Relaxed structures: R-3 ZnTiO3(10-14) on Fm-3m SrO(100)

2 cells of ZnTiO3(10-14) on 6 of SrO(100), with [1-210] along [001]; the film is strained by +3.7% and +1.6% in the plane and −2.6% along its normal. The learned potential PET-MAD placed the film on the substrate, for up to three pairs of terminations. DFT then relaxed up to 6 Å on each side of the interface, with the rest of the substrate held and the rest of the film rigid, and the same atoms of each slab alone.

The interface (126 O, 42 Sr, 28 Ti and 28 Zn atoms), relaxed in r2SCAN+rVV10:
224
Lattice="3.6408 3.6408 0 -10.9224 10.9224 0 0 0 50.4" pbc="T T F"
Sr 0 0 7.344
Sr -3.641 3.641 7.344
Sr 0 3.641 7.344
Sr -7.282 7.282 7.344
Sr -3.641 7.282 7.344
Sr -7.282 10.922 7.344
O -1.821 5.457 7.414
O 1.819 5.457 7.414
O -5.462 9.098 7.414
O -1.821 9.098 7.414
O -9.103 12.738 7.414
O -5.462 12.738 7.414
O -0.001 0.001 9.895
Sr -1.82 1.822 9.894
Sr 1.821 1.822 9.894
O -3.642 3.642 9.895
O -0.001 3.642 9.895
Sr -5.461 5.463 9.894
Sr -1.82 5.463 9.894
O -7.283 7.283 9.895
O -3.642 7.283 9.895
Sr -9.102 9.104 9.894
Sr -5.461 9.104 9.894
O -7.283 10.924 9.895
Sr 0 0 12.475
O -1.82 1.82 12.475
O 1.82 1.82 12.475
Sr -3.641 3.641 12.475
Sr 0 3.641 12.475
O -5.461 5.461 12.475
O -1.82 5.461 12.475
Sr -7.282 7.282 12.475
Sr -3.641 7.282 12.475
O -9.102 9.102 12.475
O -5.461 9.102 12.475
Sr -7.282 10.922 12.475
O 0 0 15.05
Sr -1.82 1.82 15.05
Sr 1.82 1.82 15.05
O -3.641 3.641 15.05
O 0 3.641 15.05
Sr -5.461 5.461 15.05
Sr -1.82 5.461 15.05
O -7.282 7.282 15.05
O -3.641 7.282 15.05
Sr -9.102 9.102 15.05
Sr -5.461 9.102 15.05
O -7.282 10.922 15.05
Sr 0 0 17.624
O -1.82 1.82 17.624
O 1.82 1.82 17.624
Sr -3.641 3.641 17.624
Sr 0 3.641 17.624
O -5.461 5.461 17.624
O -1.82 5.461 17.624
Sr -7.282 7.282 17.624
Sr -3.641 7.282 17.624
O -9.102 9.102 17.624
O -5.461 9.102 17.624
Sr -7.282 10.922 17.624
Sr -5.496 12.713 20.134
Sr -1.8 1.815 20.171
O -3.603 3.672 20.184
O 0 3.655 20.183
Sr -5.465 5.482 20.211
Sr -1.802 5.5 20.18
O -3.637 7.292 20.22
Sr -9.111 12.729 20.164
O -7.241 14.504 20.185
O -7.342 7.345 20.275
Sr -5.451 9.089 20.293
O -7.307 10.869 20.286
O 1.8 1.844 22.498
O -1.769 1.805 22.638
O -5.534 5.533 22.622
O -1.674 5.521 22.647
Sr 0.041 3.635 22.696
Sr -3.538 3.673 22.693
Sr 3.534 3.68 22.838
O -5.476 9.141 22.785
Sr -7.228 7.241 22.901
Sr -3.569 7.251 22.858
Sr -7.455 10.873 22.869
O -5.753 12.495 23.385
O -9.235 10.99 24.729
O -3.796 4.958 24.931
Ti -5.624 12.754 25.218
O 2.684 2.748 25.337
O -7.584 8.46 25.299
O -2.558 7.596 25.454
O -2.538 2.594 25.574
Zn 2.206 4.485 25.945
Ti -0.511 7.013 25.933
O -6.81 11.413 25.966
Ti -8.741 12.084 26.061
Ti -3.436 6.156 26.237
Zn -2.955 9.343 26.15
Zn -6.295 9.492 26.215
O 0.207 1.841 26.448
Zn -0.95 3.588 26.361
O -1.531 5.469 26.53
O -5.18 6.912 26.482
O -9.131 10.197 27.14
O -4.555 9.516 27.244
O 0.916 4.136 27.425
O -3.925 4.441 27.394
O -3.224 7.033 28.134
O -6.899 8.449 28.138
O -8.574 12.649 28.059
O -1.435 3.041 28.257
Ti 0.6 2.282 28.383
Ti -4.965 7.687 28.368
Zn -7.677 10.414 28.479
Zn -6.871 13.578 28.532
Zn -2.098 4.904 28.594
Ti -4.238 10.675 28.845
Ti 1.274 5.187 28.916
Zn -1.593 7.961 28.873
O -0.369 0.833 29.094
O -5.919 6.243 29.105
O -5.961 11.297 29.073
O -0.472 5.88 29.186
O -4.661 8.859 29.83
O 0.854 3.417 29.904
O -8.875 10.178 30.04
O -3.409 4.743 30.058
O -2.106 2.273 30.762
O -2.148 7.325 30.76
O -7.567 7.734 30.762
O -7.609 12.786 30.76
Ti -0.187 6.585 31.05
Ti -5.648 12.046 31.05
Zn 2.619 3.762 31.128
Zn -2.842 9.223 31.128
Zn -0.453 3.24 31.431
Zn -5.914 8.701 31.431
Ti -3.107 5.875 31.511
Ti -8.569 11.337 31.511
O 0.633 1.083 31.802
O -1.146 5.137 31.803
O -4.828 6.545 31.802
O -6.607 10.599 31.803
O -3.535 4.087 32.534
O -8.996 9.548 32.534
O 1.353 3.621 32.671
O -4.108 9.082 32.671
O -1.036 2.572 33.404
O -2.814 6.623 33.406
O -6.497 8.033 33.404
O -8.276 12.084 33.406
Ti 0.925 1.833 33.693
Ti -4.536 7.294 33.693
Zn -1.73 4.471 33.772
Zn -7.192 9.932 33.772
Zn -1.161 7.589 34.075
Zn -6.623 13.05 34.075
Ti 1.645 4.764 34.155
Ti -3.816 10.225 34.155
O -0.034 0.385 34.446
O -0.076 5.433 34.446
O -5.495 5.846 34.446
O -5.537 10.894 34.446
O 1.218 2.975 35.178
O -4.244 8.437 35.178
O -2.996 4.33 35.315
O -8.457 9.791 35.315
O -1.703 1.87 36.05
O -1.745 6.921 36.048
O -7.164 7.331 36.05
O -7.206 12.383 36.048
Ti 0.217 6.182 36.337
Ti -5.245 11.643 36.337
Zn 3.022 3.359 36.416
Zn -2.439 8.82 36.416
Zn -0.05 2.837 36.718
Zn -5.511 8.298 36.718
Ti -2.704 5.472 36.798
Ti -8.166 10.934 36.798
O -0.743 4.734 37.09
O -4.425 6.141 37.09
O -6.204 10.195 37.09
O -9.886 11.603 37.09
O -3.132 3.684 37.822
O -8.593 9.145 37.822
O 1.752 3.195 37.97
O -3.709 8.656 37.97
O -0.633 2.162 38.742
O -2.397 6.199 38.702
O -6.095 7.623 38.742
O -7.858 11.66 38.702
Ti 1.346 1.408 38.976
Ti -4.115 6.869 38.976
Zn -1.338 4.064 39.05
Zn -6.8 9.525 39.05
Zn -0.719 7.095 39.367
Zn -6.18 12.556 39.367
Ti 2.023 4.359 39.46
Ti -3.438 9.82 39.46
O -5.066 5.4 39.649
O -10.527 10.861 39.649
O 0.318 5.006 39.718
O -5.143 10.467 39.718
O 1.668 2.533 40.506
O -2.64 3.872 40.541
O -3.793 7.994 40.506
O -8.101 9.333 40.541
O 2.345 4.932 41.393
O -3.116 10.393 41.393
O -1.371 6.449 41.475
Zn -1.887 8.397 41.542
O -6.833 11.91 41.475
Zn -7.348 13.858 41.542
Zn 0.155 2.491 41.736
Ti 0.529 5.725 41.75
Zn -5.306 7.952 41.736
Ti -4.933 11.186 41.75
Ti -2.43 4.885 42.073
Ti -7.891 10.346 42.073
O -4.015 5.665 42.35
O -9.476 11.126 42.35
O -0.309 4.238 42.391
O -5.77 9.699 42.391
O -2.718 3.265 43.025
O -8.179 8.726 43.025

The strained slab of R-3 ZnTiO3(10-14) alone (84 O, 28 Ti and 28 Zn atoms), relaxed in r2SCAN+rVV10:
140
Lattice="3.6408 3.6408 0 -10.9224 10.9224 0 0 0 32" pbc="T T F"
O -3.751 4.979 6.906
O -9.344 10.797 6.896
O -2.502 7.664 7.543
O -8.146 13.493 7.54
O -2.478 2.523 7.607
O -7.989 8.446 7.558
Ti -5.938 12.808 7.824
Ti -0.436 7.045 7.876
Zn 2.234 4.362 8.029
Ti -3.404 6.198 8.181
Ti -8.89 11.969 8.165
Zn -2.969 9.365 8.272
Zn -0.973 3.58 8.393
Zn -6.496 9.314 8.396
O -7.009 11.248 8.412
O -1.5 5.489 8.48
O -5.185 6.954 8.532
O 0.182 1.771 8.557
O -4.585 9.499 9.35
O -3.879 4.448 9.381
O -9.354 10.106 9.396
O 0.909 4.085 9.498
O -3.201 7.015 10.188
O -6.932 8.457 10.238
O -8.672 12.544 10.218
O -1.468 3.032 10.315
Ti -4.926 7.666 10.428
Ti 0.537 2.27 10.489
Zn -2.15 4.932 10.598
Zn -7.693 10.489 10.565
Zn -1.553 7.95 10.898
Ti -4.25 10.65 10.928
Zn -7.039 13.512 10.857
Ti 1.231 5.189 10.974
O -0.438 0.822 11.219
O -0.505 5.878 11.246
O -5.915 6.233 11.159
O -5.963 11.303 11.207
O -4.656 8.845 11.914
O 0.818 3.412 11.987
O -3.422 4.739 12.126
O -8.885 10.187 12.132
O -2.117 2.27 12.841
O -2.159 7.322 12.839
O -7.578 7.731 12.841
O -7.62 12.783 12.839
Ti -0.197 6.583 13.129
Ti -5.659 12.044 13.129
Zn 2.608 3.759 13.207
Zn -2.853 9.22 13.207
Zn -0.463 3.237 13.51
Zn -5.925 8.698 13.51
Ti -3.118 5.873 13.59
Ti -8.579 11.334 13.59
O 0.622 1.08 13.881
O -1.157 5.135 13.882
O -4.839 6.542 13.881
O -6.618 10.596 13.882
O -3.546 4.084 14.613
O -9.007 9.545 14.613
O 1.343 3.618 14.75
O -4.119 9.079 14.75
O -1.047 2.569 15.483
O -2.825 6.62 15.485
O -6.508 8.03 15.483
O -8.286 12.081 15.485
Ti 0.915 1.83 15.772
Ti -4.547 7.291 15.772
Zn -1.741 4.468 15.851
Zn -7.202 9.929 15.851
Ti 1.634 4.761 16.234
Zn -1.172 7.586 16.153
Ti -3.827 10.222 16.234
Zn -6.633 13.047 16.153
O -0.045 0.382 16.525
O -0.086 5.43 16.525
O -5.506 5.843 16.525
O -5.548 10.891 16.525
O 1.207 2.972 17.257
O -4.255 8.434 17.257
O -3.007 4.327 17.394
O -8.468 9.788 17.394
O -1.713 1.867 18.129
O -1.756 6.919 18.127
O -7.175 7.328 18.129
O -7.217 12.38 18.127
Ti 0.206 6.179 18.416
Ti -5.255 11.641 18.416
Zn 3.011 3.356 18.495
Zn -2.45 8.817 18.495
Zn -0.061 2.834 18.797
Zn -5.522 8.295 18.797
Ti -2.715 5.47 18.877
Ti -8.176 10.931 18.877
O -0.754 4.731 19.169
O -4.436 6.138 19.169
O -6.215 10.193 19.169
O -9.897 11.6 19.169
O -3.143 3.681 19.901
O -8.604 9.142 19.901
O 1.742 3.192 20.049
O -3.72 8.653 20.049
O -0.644 2.159 20.821
O -2.408 6.196 20.781
O -6.105 7.621 20.821
O -7.869 11.657 20.781
Ti 1.335 1.405 21.055
Zn -1.349 4.061 21.129
Ti -4.126 6.866 21.055
Zn -6.81 9.523 21.129
Zn -0.729 7.092 21.446
Zn -6.191 12.553 21.446
Ti 2.012 4.356 21.539
Ti -3.449 9.817 21.539
O -5.076 5.397 21.727
O -10.537 10.858 21.727
O 0.307 5.003 21.797
O -5.154 10.464 21.797
O 1.657 2.53 22.585
O -2.651 3.869 22.62
O -3.804 7.991 22.585
O -8.112 9.33 22.62
O 2.334 4.929 23.472
O -3.127 10.39 23.472
O -1.382 6.446 23.554
Zn -1.897 8.394 23.621
O -6.843 11.907 23.554
Zn -7.359 13.855 23.621
Zn 0.144 2.488 23.814
Ti 0.518 5.722 23.828
Zn -5.317 7.949 23.814
Ti -4.943 11.183 23.828
Ti -2.44 4.882 24.151
Ti -7.902 10.343 24.151
O -4.026 5.662 24.429
O -9.487 11.123 24.429
O -0.319 4.235 24.47
O -5.781 9.696 24.47
O -2.728 3.262 25.104
O -8.19 8.723 25.104
